Relaxed crystal structures

ZrCl4 (P2/c), relaxed in r2SCAN+D4:
{"group": "P2/c", "cell": {"a": 6.366, "b": 7.477, "c": 6.278, "beta": 108.89}, "sites": [["Zr", "2e", 0, 0.1696, 0.25], ["Cl", "4g", 0.2268, 0.1062, 0.9993], ["Cl", "4g", 0.2557, 0.3664, 0.4809]]}

ZrCl2 (R3m), relaxed in r2SCAN+D4:
{"group": "R3m", "cell": {"a": 3.397, "c": 19.695}, "sites": [["Zr", "3a", 0, 0, 0], ["Cl", "3a", 0, 0, 0.2465], ["Cl", "3a", 0, 0, 0.4202]]}

ScZr2Cl3 (C2/m), relaxed in r2SCAN+D4:
{"group": "C2/m", "cell": {"a": 5.921, "b": 10.296, "c": 9.242, "beta": 102.49}, "sites": [["Sc", "4i", 0.3846, 0, 0.1441], ["Zr", "8j", 0.3738, 0.3358, 0.1302], ["Cl", "4i", 0.1078, 0, 0.325], ["Cl", "8j", 0.1078, 0.3309, 0.3247]]}

ScZr3Cl4 (R-3m), relaxed in r2SCAN+D4:
{"group": "R-3m", "cell": {"a": 6.844, "c": 27.073}, "sites": [["Sc", "6c", 0, 0, 0.1184], ["Zr", "18h", 0.5029, 0.4971, 0.1232], ["Cl", "6c", 0, 0, 0.3931], ["Cl", "18h", 0.4996, 0.5004, 0.3913]]}

ScZr3Cl4 (C2/m), relaxed in r2SCAN+D4:
{"group": "C2/m", "cell": {"a": 11.875, "b": 6.86, "c": 9.232, "beta": 102.45}, "sites": [["Sc", "4i", 0.9411, 0, 0.1411], ["Zr", "4i", 0.4395, 0, 0.1329], ["Zr", "8j", 0.1872, 0.2495, 0.1307], ["Cl", "4i", 0.8036, 0, 0.3243], ["Cl", "4i", 0.3035, 0, 0.3232], ["Cl", "8j", 0.0543, 0.2496, 0.3256]]}

ScZr4Cl5 (P-1), relaxed in r2SCAN+D4:
{"group": "P-1", "cell": {"a": 5.934, "b": 9.07, "c": 9.233, "alpha": 85.96, "beta": 102.42, "gamma": 109.09}, "sites": [["Sc", "2i", 0.9805, 0.2001, 0.1427], ["Zr", "2i", 0.3742, -0.0014, 0.1304], ["Zr", "2i", 0.5762, 0.3989, 0.1319], ["Zr", "2i", 0.7813, 0.8016, 0.1309], ["Zr", "2i", 0.1765, 0.601, 0.1309], ["Cl", "2i", 0.109, -0.0007, 0.3254], ["Cl", "2i", 0.3087, 0.4023, 0.3252], ["Cl", "2i", 0.5101, 0.8003, 0.3235], ["Cl", "2i", 0.705, 0.1989, 0.3249], ["Cl", "2i", 0.9082, 0.6, 0.3241]]}

LiHfZr3Cl4 (R-3m), relaxed in r2SCAN+D4:
{"group": "R-3m", "cell": {"a": 6.792, "c": 28.55}, "sites": [["Li", "6c", 0, 0, 0.3138], ["Hf", "6c", 0, 0, 0.1251], ["Zr", "18h", 0.5008, 0.4992, 0.1241], ["Cl", "6c", 0, 0, 0.3947], ["Cl", "18h", 0.5037, 0.4963, 0.3941]]}

Hf3ZrCl4 (Pm), relaxed in r2SCAN+D4:
{"group": "Pm", "cell": {"a": 5.885, "b": 3.386, "c": 9.164, "beta": 102.24}, "sites": [["Zr", "1a", 0.3777, 0, 0.133], ["Hf", "1b", 0.876, 0.5, 0.1296], ["Hf", "1a", 0.6241, 0, 0.8744], ["Hf", "1b", 0.1249, 0.5, 0.8749], ["Cl", "1a", 0.1035, 0, 0.3248], ["Cl", "1b", 0.6132, 0.5, 0.3268], ["Cl", "1a", 0.8932, 0, 0.6811], ["Cl", "1b", 0.3934, 0.5, 0.6803]]}

Zr4OCl4 (R-3m), relaxed in r2SCAN+D4:
{"group": "R-3m", "cell": {"a": 6.974, "c": 27.29}, "sites": [["Zr", "6c", 0, 0, 0.1203], ["Zr", "18h", 0.4967, 0.5033, 0.1223], ["Cl", "6c", 0, 0, 0.3927], ["Cl", "18h", 0.5024, 0.4976, 0.3906], ["O", "6c", 0, 0, 0.197]]}
